Relaxed structures from a DFT study of Si at the coincidence interface of Cu(111) with N-terminated TiN(111)

They can include metastable forms and reference structures, such as a clean host or a free molecule. Learned potentials proposed many of the starting structures, and made any amorphous part.

A periodic cell (Cu83N36SiTi27), relaxed in r2SCAN with the first 30 atoms held:
147
Lattice="7.5849 4.3791 0 -7.5849 4.3791 0 0 0 22.9093" pbc="T T T"
Ti -0.851 1.461 18.439
Ti -3.37 2.925 18.439
Ti 1.687 2.925 18.439
Ti -5.907 4.39 18.439
Ti -0.851 4.391 18.439
Ti 4.206 4.391 18.439
Ti -3.379 5.839 18.439
Ti 1.677 5.84 18.439
Ti -0.841 7.304 18.439
N -5.062 2.926 19.383
N -0.005 2.925 19.383
N 5.052 2.926 19.383
N -0.005 0.006 19.515
N -2.533 1.466 19.525
N 2.523 1.466 19.525
N -2.533 4.385 19.515
N 2.523 4.385 19.515
N -0.005 5.845 19.525
Cu -1.255 0.756 21.129
Cu -2.557 2.927 21.129
Cu 2.499 2.927 21.129
Cu -6.315 5.093 21.129
Cu -3.784 5.135 21.129
Cu -1.259 5.093 21.129
Cu 1.273 5.135 21.129
Cu 3.798 5.093 21.129
Cu -0.029 7.306 21.129
Cu -5.062 2.926 21.278
Cu -0.005 2.925 21.278
Cu 5.052 2.926 21.278
Cu -0.004 0.008 0.272
Cu -1.281 2.196 0.317
Cu 1.266 2.186 0.317
Cu 3.776 2.196 0.318
Cu -5.053 4.397 0.318
Cu -2.531 4.385 0.272
Cu 0.001 4.397 0.317
Cu 2.523 4.385 0.271
Cu 5.058 4.397 0.318
Cu -1.262 6.566 0.318
Cu 1.247 6.576 0.318
Cu 3.793 6.564 0.318
Cu -2.532 1.469 2.385
Cu -0.003 1.465 2.371
Cu 2.526 1.468 2.384
Cu -6.327 3.663 2.371
Cu -3.789 3.658 2.371
Cu -1.269 3.66 2.37
Cu 1.264 3.659 2.369
Cu 3.785 3.66 2.371
Cu 6.322 3.661 2.371
Cu -2.531 5.843 2.371
Cu -0.003 5.848 2.384
Cu 2.523 5.842 2.371
Cu -1.261 0.746 4.439
Cu 1.263 0.746 4.441
Cu -5.056 2.931 4.43
Cu -2.523 2.929 4.441
Cu 0.001 2.931 4.44
Cu 2.523 2.929 4.439
Cu 5.056 2.931 4.431
Cu -3.789 5.118 4.437
Cu -1.261 5.115 4.439
Cu 1.26 5.117 4.441
Cu 3.789 5.119 4.436
Cu 0 7.313 4.436
Cu 0 0.015 6.496
Cu -3.791 2.2 6.495
Cu -1.262 2.204 6.526
Cu 1.261 2.202 6.526
Cu 3.787 2.203 6.492
Cu -5.056 4.393 6.494
Cu -2.526 4.388 6.497
Cu 0.001 4.388 6.526
Cu 2.526 4.389 6.496
Cu 5.062 4.394 6.492
Cu -1.264 6.574 6.492
Cu 1.261 6.58 6.494
Cu 3.795 3.675 8.547
Cu -2.54 5.847 8.546
Cu -1.251 8.032 8.547
Cu -0.007 1.461 8.59
Cu -6.32 3.672 8.553
Cu -3.781 3.658 8.554
Cu -1.269 3.676 8.59
Cu 1.281 3.661 8.59
Cu -5.034 5.836 8.584
Cu 2.521 5.845 8.554
Cu 5.035 5.841 8.584
Cu 0.004 5.877 8.585
Cu -5.056 2.931 10.502
Si 0.001 2.932 10.54
Cu 5.057 2.931 10.497
Cu 1.251 0.79 10.648
Cu -2.478 2.92 10.648
Cu 2.551 2.925 10.628
Cu -1.268 5.143 10.629
Cu 1.231 5.084 10.648
Cu 6.306 5.104 10.629
Cu -3.799 5.094 10.656
Cu 3.775 5.141 10.656
Cu 0.027 7.317 10.656
N 0 0.01 12.257
N -2.528 1.472 12.259
N 2.521 1.468 12.26
N -0.002 2.928 12.3
N -2.53 4.384 12.257
N 2.523 4.387 12.257
N 0 5.842 12.259
N -5.059 2.927 12.394
N 5.054 2.927 12.392
Ti 3.358 2.929 13.327
Ti -4.214 4.392 13.336
Ti 5.902 4.397 13.327
Ti -1.684 5.838 13.327
Ti 3.371 5.844 13.337
Ti 0.835 7.307 13.338
Ti 0.852 1.445 13.376
Ti -1.714 2.929 13.376
Ti 0.854 4.411 13.376
N -0.845 1.468 14.65
N -3.376 2.927 14.658
N 1.681 2.927 14.652
N -5.902 4.386 14.658
N -0.845 4.385 14.65
N 4.209 4.388 14.661
N -3.376 5.844 14.662
N 1.683 5.848 14.658
N -0.843 7.306 14.661
Ti -0.008 0.013 15.887
Ti -2.524 1.466 15.886
Ti 2.521 1.473 15.887
Ti -5.06 2.926 15.874
Ti -0.004 2.927 15.888
Ti 5.054 2.927 15.886
Ti -2.524 4.387 15.886
Ti 2.522 4.381 15.887
Ti -0.008 5.839 15.887
N 0.84 1.465 17.116
N -1.692 2.926 17.116
N 3.367 2.926 17.116
N -4.217 4.388 17.114
N 0.84 4.388 17.116
N 5.895 4.386 17.117
N -1.689 5.846 17.117
N 3.368 5.844 17.114
N 0.836 7.305 17.113

A periodic cell (Cu83N36SiTi27), relaxed in r2SCAN with the first 30 atoms held:
147
Lattice="7.5849 4.3791 0 -7.5849 4.3791 0 0 0 22.9093" pbc="T T T"
Ti -0.851 1.461 18.439
Ti -3.37 2.925 18.439
Ti 1.687 2.925 18.439
Ti -5.907 4.39 18.439
Ti -0.851 4.391 18.439
Ti 4.206 4.391 18.439
Ti -3.379 5.839 18.439
Ti 1.677 5.84 18.439
Ti -0.841 7.304 18.439
N -5.062 2.926 19.383
N -0.005 2.925 19.383
N 5.052 2.926 19.383
N -0.005 0.006 19.515
N -2.533 1.466 19.525
N 2.523 1.466 19.525
N -2.533 4.385 19.515
N 2.523 4.385 19.515
N -0.005 5.845 19.525
Cu -1.255 0.756 21.129
Cu -2.557 2.927 21.129
Cu 2.499 2.927 21.129
Cu -6.315 5.093 21.129
Cu -3.784 5.135 21.129
Cu -1.259 5.093 21.129
Cu 1.273 5.135 21.129
Cu 3.798 5.093 21.129
Cu -0.029 7.306 21.129
Cu -5.062 2.926 21.278
Cu -0.005 2.925 21.278
Cu 5.052 2.926 21.278
Cu -0.006 0.003 0.271
Cu -1.284 2.192 0.317
Cu 1.264 2.182 0.316
Cu 3.773 2.192 0.316
Cu -5.057 4.393 0.317
Cu -2.534 4.382 0.271
Cu 0 4.393 0.315
Cu 2.522 4.382 0.271
Cu 5.056 4.394 0.317
Cu -1.265 6.56 0.316
Cu 1.245 6.572 0.316
Cu 3.792 6.56 0.316
Cu -0.006 1.459 2.368
Cu 2.523 1.463 2.382
Cu -6.328 3.655 2.37
Cu -3.793 3.652 2.364
Cu -1.27 3.654 2.368
Cu 1.264 3.653 2.366
Cu 3.784 3.654 2.369
Cu 6.32 3.653 2.364
Cu -2.534 5.836 2.37
Cu -0.004 5.84 2.382
Cu 2.521 5.836 2.369
Cu 5.05 5.84 2.385
Cu 1.261 0.735 4.438
Cu -5.058 2.922 4.43
Cu -2.533 2.92 4.431
Cu -0.001 2.922 4.435
Cu 2.524 2.921 4.436
Cu 5.056 2.921 4.43
Cu -3.796 5.109 4.43
Cu -1.264 5.107 4.438
Cu 1.261 5.109 4.437
Cu 3.785 5.108 4.441
Cu 6.317 5.109 4.431
Cu -0.004 7.3 4.429
Cu -1.286 2.18 6.489
Cu 1.261 2.19 6.516
Cu -5.059 4.386 6.498
Cu -2.533 4.374 6.485
Cu 0.001 4.376 6.515
Cu 2.518 4.373 6.502
Cu 5.052 4.378 6.499
Cu 7.577 4.378 6.484
Cu -3.786 6.559 6.485
Cu -1.261 6.56 6.498
Cu 1.256 6.583 6.487
Cu 3.786 6.563 6.5
Cu -0.017 1.442 8.552
Cu 2.516 1.466 8.6
Cu -3.788 3.646 8.552
Si 1.269 3.64 8.553
Cu -6.331 3.661 8.553
Cu -1.279 3.655 8.553
Cu 3.772 3.657 8.554
Cu -2.539 5.823 8.553
Cu 0 5.823 8.601
Cu 2.509 5.816 8.557
Cu 5.044 5.83 8.601
Cu -1.256 8.019 8.551
Cu 0.024 2.931 10.485
Cu 5.05 2.925 10.498
Cu 2.528 7.292 10.499
Cu -2.496 2.917 10.646
Cu 2.546 2.917 10.639
Cu -3.812 5.087 10.646
Cu 1.249 5.083 10.638
Cu 6.315 5.093 10.644
Cu 0.018 7.288 10.647
Cu 1.254 0.731 10.671
Cu -1.292 5.138 10.669
Cu 3.793 5.136 10.675
N -0.005 0.008 12.251
N -2.531 1.47 12.261
N 2.526 1.469 12.259
N -2.533 4.388 12.25
N 2.525 4.388 12.25
N -0.002 5.847 12.258
N -5.059 2.928 12.393
N -0.004 2.927 12.386
N 5.054 2.926 12.393
Ti 0.842 1.464 13.34
Ti -1.696 2.93 13.336
Ti 3.362 2.929 13.335
Ti -4.213 4.394 13.339
Ti 0.843 4.395 13.336
Ti 5.899 4.395 13.336
Ti -1.686 5.844 13.344
Ti 3.37 5.845 13.342
Ti 0.834 7.308 13.336
N -0.847 1.466 14.658
N -3.373 2.928 14.659
N 1.683 2.927 14.658
N -5.904 4.389 14.658
N -0.847 4.387 14.657
N 4.209 4.388 14.659
N -3.376 5.845 14.659
N 1.681 5.845 14.658
N -0.844 7.307 14.659
Ti -0.005 0.007 15.887
Ti -2.531 1.467 15.887
Ti 2.524 1.467 15.888
Ti -5.061 2.927 15.887
Ti -0.004 2.928 15.886
Ti 5.053 2.927 15.888
Ti -2.532 4.386 15.888
Ti 2.524 4.387 15.887
Ti -0.003 5.845 15.888
N 0.84 1.465 17.115
N -1.692 2.926 17.117
N 3.364 2.926 17.116
N -4.217 4.388 17.116
N 0.84 4.388 17.116
N 5.896 4.388 17.117
N -1.689 5.845 17.116
N 3.368 5.844 17.116
N 0.836 7.306 17.116

A periodic cell (Cu83N36SiTi27), relaxed in r2SCAN with the first 30 atoms held:
147
Lattice="7.5849 4.3791 0 -7.5849 4.3791 0 0 0 22.9093" pbc="T T T"
Ti -0.851 1.461 18.439
Ti -3.37 2.925 18.439
Ti 1.687 2.925 18.439
Ti -5.907 4.39 18.439
Ti -0.851 4.391 18.439
Ti 4.206 4.391 18.439
Ti -3.379 5.839 18.439
Ti 1.677 5.84 18.439
Ti -0.841 7.304 18.439
N -5.062 2.926 19.383
N -0.005 2.925 19.383
N 5.052 2.926 19.383
N -0.005 0.006 19.515
N -2.533 1.466 19.525
N 2.523 1.466 19.525
N -2.533 4.385 19.515
N 2.523 4.385 19.515
N -0.005 5.845 19.525
Cu -1.255 0.756 21.129
Cu -2.557 2.927 21.129
Cu 2.499 2.927 21.129
Cu -6.315 5.093 21.129
Cu -3.784 5.135 21.129
Cu -1.259 5.093 21.129
Cu 1.273 5.135 21.129
Cu 3.798 5.093 21.129
Cu -0.029 7.306 21.129
Cu -5.062 2.926 21.278
Cu -0.005 2.925 21.278
Cu 5.052 2.926 21.278
Cu -0.008 0.004 0.271
Cu -1.283 2.192 0.316
Cu 1.263 2.183 0.317
Cu 3.773 2.194 0.316
Cu -5.057 4.395 0.316
Cu -2.534 4.383 0.271
Cu 0.001 4.394 0.315
Cu 2.522 4.382 0.271
Cu 5.055 4.395 0.314
Cu -1.264 6.561 0.317
Cu 1.246 6.573 0.316
Cu 3.791 6.563 0.316
Cu -0.009 1.457 2.371
Cu 2.521 1.463 2.384
Cu -6.332 3.656 2.368
Cu -3.796 3.655 2.368
Cu -1.272 3.654 2.365
Cu 1.262 3.653 2.371
Cu 3.782 3.654 2.37
Cu 6.314 3.652 2.367
Cu -2.537 5.837 2.369
Cu -0.006 5.839 2.38
Cu 2.52 5.837 2.367
Cu 5.048 5.84 2.38
Cu 1.257 0.734 4.439
Cu -5.064 2.925 4.428
Cu -2.533 2.921 4.425
Cu -0.002 2.92 4.436
Cu 2.522 2.92 4.44
Cu 5.046 2.919 4.439
Cu -3.799 5.114 4.439
Cu -1.268 5.109 4.43
Cu 1.262 5.11 4.438
Cu 3.783 5.11 4.436
Cu 6.309 5.109 4.432
Cu -0.01 7.3 4.424
Cu -3.798 2.193 6.483
Cu -1.276 2.189 6.49
Cu 1.264 2.188 6.519
Cu 3.776 2.191 6.522
Cu -5.063 4.389 6.501
Cu -2.53 4.377 6.477
Cu -0.002 4.381 6.499
Cu 2.523 4.374 6.501
Cu 5.044 4.378 6.506
Cu 7.571 4.377 6.477
Cu -1.269 6.565 6.491
Cu 1.251 6.576 6.486
Cu -0.029 1.44 8.539
Cu -3.783 3.649 8.539
Cu -6.338 3.667 8.541
Cu -2.53 5.819 8.538
Cu 2.511 5.847 8.529
Cu -2.537 1.464 8.575
Cu 2.519 1.468 8.646
Cu -1.266 3.656 8.55
Cu 1.281 3.653 8.574
Cu 3.761 3.658 8.591
Cu -0.008 5.843 8.581
Cu -1.269 8.019 8.553
Cu 0.066 2.914 10.497
Cu 4.977 2.911 10.507
Cu 2.516 7.303 10.485
Cu 1.212 0.706 10.632
Cu -2.471 2.915 10.635
Cu -3.785 5.044 10.619
Cu -1.277 5.128 10.635
Cu 1.22 5.135 10.622
Cu 6.291 5.086 10.633
Cu 3.794 5.178 10.611
Cu -0.027 7.294 10.64
Si 2.547 2.921 10.917
N 2.532 4.28 12.149
N 2.534 1.572 12.161
N -2.538 4.389 12.237
N 5.047 5.839 12.245
N -0.001 0.011 12.253
N 0.002 5.839 12.261
N -5.054 2.927 12.38
N 0.005 2.924 12.396
N 5.036 2.925 12.412
Ti -1.701 2.927 13.328
Ti -4.213 4.393 13.338
Ti 5.899 4.388 13.321
Ti -1.685 5.845 13.319
Ti 3.372 5.841 13.333
Ti 0.839 7.307 13.323
Ti 0.823 1.464 13.368
Ti 0.823 4.389 13.369
Ti 3.4 2.927 13.518
N -3.377 2.926 14.631
N -5.899 4.39 14.643
N 1.687 5.84 14.643
N -0.85 1.467 14.654
N 1.672 2.926 14.675
N -0.85 4.384 14.653
N 4.218 4.402 14.666
N -3.367 5.83 14.667
N -0.841 7.305 14.659
Ti 0.008 0.007 15.881
Ti 2.518 1.466 15.902
Ti -5.068 2.926 15.87
Ti 0.011 2.925 15.887
Ti 5.053 2.925 15.896
Ti -2.536 4.396 15.87
Ti 2.519 4.387 15.901
Ti 0.006 5.845 15.881
Ti 5.048 5.834 15.87
N 0.837 1.462 17.121
N -1.694 2.926 17.107
N 3.366 2.926 17.121
N -4.215 4.384 17.113
N 0.837 4.39 17.121
N 5.899 4.392 17.116
N -1.686 5.84 17.117
N 3.371 5.847 17.113
N 0.835 7.305 17.116

A periodic cell (Cu83N36SiTi27), relaxed in r2SCAN with the first 30 atoms held:
147
Lattice="7.5849 4.3791 0 -7.5849 4.3791 0 0 0 22.9093" pbc="T T T"
Ti -0.851 1.461 18.439
Ti -3.37 2.925 18.439
Ti 1.687 2.925 18.439
Ti -5.907 4.39 18.439
Ti -0.851 4.391 18.439
Ti 4.206 4.391 18.439
Ti -3.379 5.839 18.439
Ti 1.677 5.84 18.439
Ti -0.841 7.304 18.439
N -5.062 2.926 19.383
N -0.005 2.925 19.383
N 5.052 2.926 19.383
N -0.005 0.006 19.515
N -2.533 1.466 19.525
N 2.523 1.466 19.525
N -2.533 4.385 19.515
N 2.523 4.385 19.515
N -0.005 5.845 19.525
Cu -1.255 0.756 21.129
Cu -2.557 2.927 21.129
Cu 2.499 2.927 21.129
Cu -6.315 5.093 21.129
Cu -3.784 5.135 21.129
Cu -1.259 5.093 21.129
Cu 1.273 5.135 21.129
Cu 3.798 5.093 21.129
Cu -0.029 7.306 21.129
Cu -5.062 2.926 21.278
Cu -0.005 2.925 21.278
Cu 5.052 2.926 21.278
Cu -0.004 0.007 0.272
Cu -1.28 2.197 0.316
Cu 1.267 2.186 0.315
Cu 3.776 2.196 0.315
Cu -5.054 4.397 0.315
Cu -2.532 4.386 0.271
Cu 0.003 4.396 0.315
Cu 2.524 4.386 0.271
Cu 5.06 4.397 0.315
Cu -1.262 6.565 0.316
Cu 1.248 6.576 0.316
Cu 3.794 6.565 0.316
Cu -2.528 1.47 2.377
Cu 0 1.466 2.368
Cu 2.529 1.47 2.378
Cu -6.322 3.663 2.368
Cu -3.788 3.661 2.368
Cu -1.265 3.661 2.369
Cu 1.269 3.66 2.369
Cu 3.79 3.661 2.368
Cu 6.324 3.659 2.369
Cu -2.53 5.844 2.369
Cu 0 5.849 2.377
Cu 2.527 5.846 2.369
Cu -1.262 0.743 4.429
Cu 1.27 0.743 4.434
Cu -5.052 2.935 4.438
Cu -2.523 2.93 4.429
Cu 0.007 2.931 4.438
Cu 2.533 2.931 4.434
Cu 5.059 2.931 4.438
Cu -3.789 5.122 4.434
Cu -1.257 5.121 4.43
Cu 1.268 5.123 4.43
Cu 3.798 5.123 4.429
Cu 0.003 7.308 4.43
Cu -0.009 0.005 6.473
Cu -3.785 2.202 6.498
Cu -1.263 2.198 6.498
Cu 1.275 2.196 6.507
Cu 3.788 2.199 6.506
Cu -5.05 4.401 6.507
Cu -2.512 4.384 6.473
Cu 0.011 4.394 6.501
Cu 2.532 4.406 6.473
Cu 5.059 4.394 6.499
Cu -1.261 6.573 6.501
Cu 1.262 6.585 6.501
Cu -1.264 3.674 8.55
Cu 2.523 5.841 8.55
Cu -2.524 1.471 8.6
Cu 0.004 1.461 8.552
Si 2.531 1.47 8.603
Cu 1.29 3.649 8.555
Cu -6.318 3.686 8.555
Cu -3.78 3.666 8.552
Cu 3.787 3.666 8.552
Cu -2.547 5.838 8.556
Cu 0.004 5.85 8.604
Cu -1.248 8.037 8.551
Cu -0.012 2.939 10.505
Cu 5.073 2.937 10.506
Cu 2.53 7.292 10.506
Cu 1.26 0.77 10.635
Cu -2.51 2.929 10.65
Cu 2.559 2.921 10.633
Cu -3.812 5.099 10.634
Cu -1.275 5.145 10.653
Cu 1.251 5.095 10.653
Cu 3.788 5.135 10.651
Cu 6.313 5.105 10.65
Cu 0.03 7.307 10.652
N -0.001 0.007 12.248
N -2.532 4.387 12.249
N 2.525 4.384 12.249
N -2.531 1.467 12.257
N 2.526 1.466 12.258
N -0.002 5.846 12.261
N -5.059 2.927 12.396
N -0.001 2.926 12.396
N 5.053 2.924 12.397
Ti 0.842 1.462 13.338
Ti -1.694 2.927 13.336
Ti 3.363 2.928 13.338
Ti -4.213 4.392 13.338
Ti 0.843 4.394 13.342
Ti 5.9 4.393 13.336
Ti -1.684 5.841 13.342
Ti 3.371 5.841 13.336
Ti 0.833 7.306 13.342
N -0.847 1.465 14.658
N -3.372 2.927 14.658
N 1.684 2.926 14.659
N -5.903 4.387 14.659
N -0.848 4.387 14.659
N 4.209 4.387 14.658
N -3.375 5.844 14.659
N 1.682 5.844 14.659
N -0.844 7.306 14.659
Ti -0.004 0.006 15.887
Ti -2.532 1.466 15.887
Ti 2.525 1.466 15.887
Ti -5.061 2.925 15.888
Ti -0.004 2.926 15.888
Ti 5.054 2.926 15.887
Ti -2.531 4.386 15.888
Ti 2.523 4.386 15.888
Ti -0.004 5.845 15.889
N 0.84 1.465 17.116
N -1.692 2.925 17.116
N 3.365 2.926 17.116
N -4.217 4.387 17.116
N 0.84 4.387 17.117
N 5.896 4.388 17.116
N -1.689 5.844 17.117
N 3.368 5.844 17.117
N 0.837 7.305 17.117

A periodic cell (Cu84N36SiTi27), relaxed in r2SCAN with the first 30 atoms held:
148
Lattice="7.5849 4.3791 0 -7.5849 4.3791 0 0 0 22.9093" pbc="T T T"
Ti -0.851 1.461 18.439
Ti -3.37 2.925 18.439
Ti 1.687 2.925 18.439
Ti -5.907 4.39 18.439
Ti -0.851 4.391 18.439
Ti 4.206 4.391 18.439
Ti -3.379 5.839 18.439
Ti 1.677 5.84 18.439
Ti -0.841 7.304 18.439
N -5.062 2.926 19.383
N -0.005 2.925 19.383
N 5.052 2.926 19.383
N -0.005 0.006 19.515
N -2.533 1.466 19.525
N 2.523 1.466 19.525
N -2.533 4.385 19.515
N 2.523 4.385 19.515
N -0.005 5.845 19.525
Cu -1.255 0.756 21.129
Cu -2.557 2.927 21.129
Cu 2.499 2.927 21.129
Cu -6.315 5.093 21.129
Cu -3.784 5.135 21.129
Cu -1.259 5.093 21.129
Cu 1.273 5.135 21.129
Cu 3.798 5.093 21.129
Cu -0.029 7.306 21.129
Cu -5.062 2.926 21.278
Cu -0.005 2.925 21.278
Cu 5.052 2.926 21.278
Cu -2.523 4.356 0.244
Cu 2.534 4.353 0.243
Cu 0.006 8.735 0.237
Cu -1.277 2.166 0.288
Cu 1.275 2.151 0.278
Cu -5.046 4.37 0.281
Cu 0.012 4.367 0.292
Cu 5.069 4.367 0.293
Cu -3.797 6.545 0.287
Cu -1.252 6.533 0.287
Cu 1.254 6.54 0.284
Cu 3.805 6.531 0.284
Cu 0.009 1.404 2.3
Cu -3.78 3.602 2.293
Cu -1.255 3.603 2.318
Cu 1.284 3.584 2.301
Cu 3.811 3.599 2.318
Cu -5.039 5.787 2.31
Cu -2.506 5.785 2.317
Cu 0.017 5.781 2.33
Cu 2.543 5.771 2.308
Cu 5.066 5.788 2.332
Cu -1.236 7.982 2.304
Cu 1.276 7.976 2.294
Cu 0.016 2.834 4.343
Cu 2.564 2.83 4.34
Cu -2.545 2.866 4.331
Cu -6.296 5.027 4.314
Cu -3.761 5.041 4.33
Cu 1.292 4.979 4.334
Cu 6.342 5.038 4.347
Cu -2.463 7.241 4.345
Cu 0.038 7.216 4.338
Cu 2.547 7.205 4.32
Cu -1.23 5.031 4.38
Cu 3.818 5.02 4.376
Cu -1.348 2.15 6.308
Cu -5.014 4.264 6.32
Cu 1.302 6.352 6.305
Cu -3.67 6.509 6.325
Cu 0.041 8.662 6.347
Cu 1.306 2.067 6.352
Cu 0.026 4.223 6.444
Cu 2.574 4.214 6.414
Cu -2.504 4.318 6.407
Cu 3.785 6.445 6.408
Cu -1.169 6.479 6.427
Cu 5.116 4.306 6.452
Cu -0.211 1.487 8.2
Cu -4.806 5.754 8.247
Cu 1.332 7.691 8.21
Cu -3.739 3.506 8.392
Cu 1.33 3.415 8.492
Cu 3.884 3.523 8.512
Cu -1.299 3.582 8.542
Cu 0.08 5.608 8.514
Cu 2.566 5.586 8.457
Cu -2.382 5.772 8.466
Cu -1.149 7.949 8.487
Cu 5.019 5.717 8.578
Cu -6.4 5.029 9.678
Cu 2.59 7.115 10.305
Cu -3.642 4.905 10.392
Cu 2.593 2.604 10.518
Cu 0.035 2.753 10.463
Cu 0.093 7.077 10.452
Cu -2.456 7.17 10.485
Cu -2.476 2.734 10.629
Cu 1.352 4.875 10.588
Cu 6.419 4.942 10.589
Cu 3.819 4.937 10.657
Cu -1.191 4.983 10.681
Si -5.92 4.439 11.63
N 2.469 1.426 12.342
N -2.527 1.468 12.263
N -5.127 3.049 12.345
N -7.513 4.416 12.346
N -2.56 4.393 12.269
N 2.516 4.403 12.259
N 0.003 5.874 12.274
N 0.009 2.911 12.388
N 5.047 2.946 12.382
Ti -1.693 2.947 13.312
Ti 3.36 2.946 13.341
Ti 0.83 4.406 13.315
Ti -1.691 5.85 13.307
Ti 3.356 5.874 13.313
Ti 5.895 4.405 13.364
Ti -4.129 4.412 13.533
Ti 0.776 7.244 13.529
Ti 0.787 1.564 13.576
N 4.198 4.409 14.634
N -0.878 1.477 14.694
N -3.372 2.92 14.671
N 1.695 2.962 14.692
N -5.905 4.394 14.732
N -0.852 4.397 14.664
N 1.691 5.843 14.671
N -3.37 5.878 14.684
N -0.873 7.317 14.686
Ti -0.003 0.014 15.937
Ti -2.532 1.494 15.874
Ti 2.521 1.472 15.936
Ti -5.066 2.938 15.921
Ti -0.014 2.944 15.914
Ti 5.057 2.921 15.876
Ti -2.528 4.395 15.901
Ti 2.504 4.402 15.874
Ti -0.012 5.85 15.901
N 0.835 1.475 17.136
N -1.698 2.93 17.134
N 3.365 2.94 17.122
N -4.214 4.392 17.132
N 0.841 4.396 17.133
N 5.885 4.395 17.123
N 3.367 5.848 17.122
N -1.694 5.854 17.131
N 0.833 7.305 17.133

A slab (Cu84N36SiTi27), relaxed in r2SCAN with the first 30 atoms held:
148
Lattice="7.5849 4.3791 0 -7.5849 4.3791 0 0 0 34.14" pbc="T T F"
Ti -0.851 1.46 12.562
Ti -3.37 2.925 12.562
Ti 1.687 2.925 12.562
Ti -5.908 4.39 12.562
Ti -0.851 4.39 12.562
Ti 4.206 4.39 12.562
Ti -3.38 5.839 12.562
Ti 1.677 5.839 12.562
Ti -0.842 7.304 12.562
N -5.062 2.925 13.506
N -0.005 2.925 13.506
N 5.052 2.925 13.506
N -0.005 0.006 13.638
N -2.534 1.465 13.649
N 2.523 1.465 13.649
N -2.534 4.385 13.638
N 2.523 4.385 13.638
N -0.005 5.844 13.649
Cu -1.256 0.756 15.253
Cu -2.558 2.927 15.253
Cu 2.499 2.927 15.253
Cu -6.316 5.093 15.253
Cu -3.784 5.134 15.253
Cu -1.259 5.093 15.253
Cu 1.273 5.135 15.253
Cu 3.798 5.093 15.253
Cu -0.029 7.306 15.253
Cu -5.062 2.925 15.401
Cu -0.005 2.925 15.401
Cu 5.052 2.925 15.401
Si 1.681 2.925 5.424
N 2.457 1.58 6.405
N 0.128 2.925 6.404
N 2.457 4.269 6.404
N 0.009 0.028 6.541
N -2.534 1.466 6.464
N -5.06 2.925 6.465
N 5.025 2.925 6.541
N -2.534 4.383 6.464
N 0.008 5.821 6.541
Ti -1.675 2.924 7.259
Ti -4.226 4.397 7.261
Ti 5.893 4.387 7.337
Ti -1.692 5.842 7.338
Ti 3.359 5.831 7.26
Ti 0.841 7.304 7.338
Ti 0.805 1.408 7.507
Ti 3.432 2.924 7.507
Ti 0.805 4.441 7.507
N -0.854 1.478 8.801
N -3.375 2.925 8.76
N -5.89 4.387 8.802
N -0.854 4.372 8.801
N 4.199 4.397 8.801
N -3.385 5.831 8.801
N 1.695 5.841 8.801
N -0.847 7.304 8.834
N 1.682 2.925 8.867
Ti -2.531 1.462 9.97
Ti 2.523 1.465 10.038
Ti -5.065 2.924 9.972
Ti -0.003 2.924 10.038
Ti 5.064 2.924 10.019
Ti -2.531 4.386 9.97
Ti 2.523 4.384 10.038
Ti 7.575 4.373 10.019
Ti -0.01 5.854 10.02
N 0.836 1.462 11.245
N -1.697 2.924 11.23
N 3.37 2.924 11.245
N -4.214 4.377 11.229
N 0.836 4.387 11.245
N 5.892 4.388 11.24
N -1.693 5.839 11.241
N 3.371 5.851 11.23
N 0.844 7.303 11.24
Cu -0.005 0.004 17.307
Cu -2.534 4.383 17.307
Cu 2.523 4.383 17.307
Cu -1.282 2.194 17.353
Cu 1.265 2.183 17.353
Cu 3.775 2.194 17.353
Cu -5.055 4.394 17.353
Cu 0.002 4.394 17.354
Cu 5.058 4.394 17.354
Cu -1.264 6.562 17.353
Cu 1.246 6.573 17.353
Cu 3.793 6.562 17.353
Cu -0.008 1.457 19.408
Cu 2.522 1.462 19.423
Cu -6.33 3.654 19.408
Cu -3.794 3.653 19.408
Cu -1.274 3.654 19.407
Cu 1.263 3.653 19.408
Cu 3.783 3.655 19.407
Cu 6.319 3.653 19.408
Cu -2.536 5.836 19.408
Cu -0.007 5.841 19.422
Cu 2.521 5.836 19.408
Cu 5.05 5.841 19.422
Cu 1.258 0.73 21.479
Cu -2.533 2.921 21.479
Cu -0.005 2.921 21.47
Cu 2.523 2.921 21.479
Cu 5.052 2.921 21.47
Cu -3.797 5.11 21.479
Cu -1.271 5.11 21.479
Cu 1.26 5.11 21.479
Cu 3.786 5.11 21.48
Cu 6.316 5.11 21.479
Cu -0.005 7.301 21.479
Cu 2.523 7.3 21.47
Cu -1.269 2.189 23.542
Cu 1.258 2.189 23.542
Cu 3.787 2.189 23.542
Cu -5.062 4.378 23.542
Cu -2.534 4.378 23.543
Cu -0.006 4.378 23.542
Cu 2.522 4.378 23.543
Cu 5.051 4.378 23.542
Cu 7.579 4.378 23.543
Cu -1.271 6.568 23.542
Cu 1.259 6.569 23.542
Cu 3.786 6.568 23.542
Cu -0.004 1.459 25.602
Cu 2.525 1.46 25.601
Cu -3.796 3.649 25.602
Cu -1.268 3.649 25.602
Cu 1.26 3.649 25.602
Cu 3.789 3.649 25.602
Cu 6.317 3.649 25.602
Cu -2.532 5.838 25.602
Cu -0.004 5.839 25.601
Cu 2.525 5.839 25.602
Cu 5.053 5.839 25.601
Cu 1.261 8.028 25.602
Cu 1.259 0.728 27.642
Cu -2.534 2.918 27.643
Cu -0.005 2.918 27.643
Cu 2.523 2.918 27.643
Cu 5.051 2.918 27.643
Cu -3.798 5.107 27.643
Cu -1.27 5.107 27.642
Cu 1.259 5.107 27.643
Cu 3.787 5.107 27.643
Cu 6.315 5.107 27.642
Cu -0.005 7.297 27.643
Cu 2.523 7.297 27.643
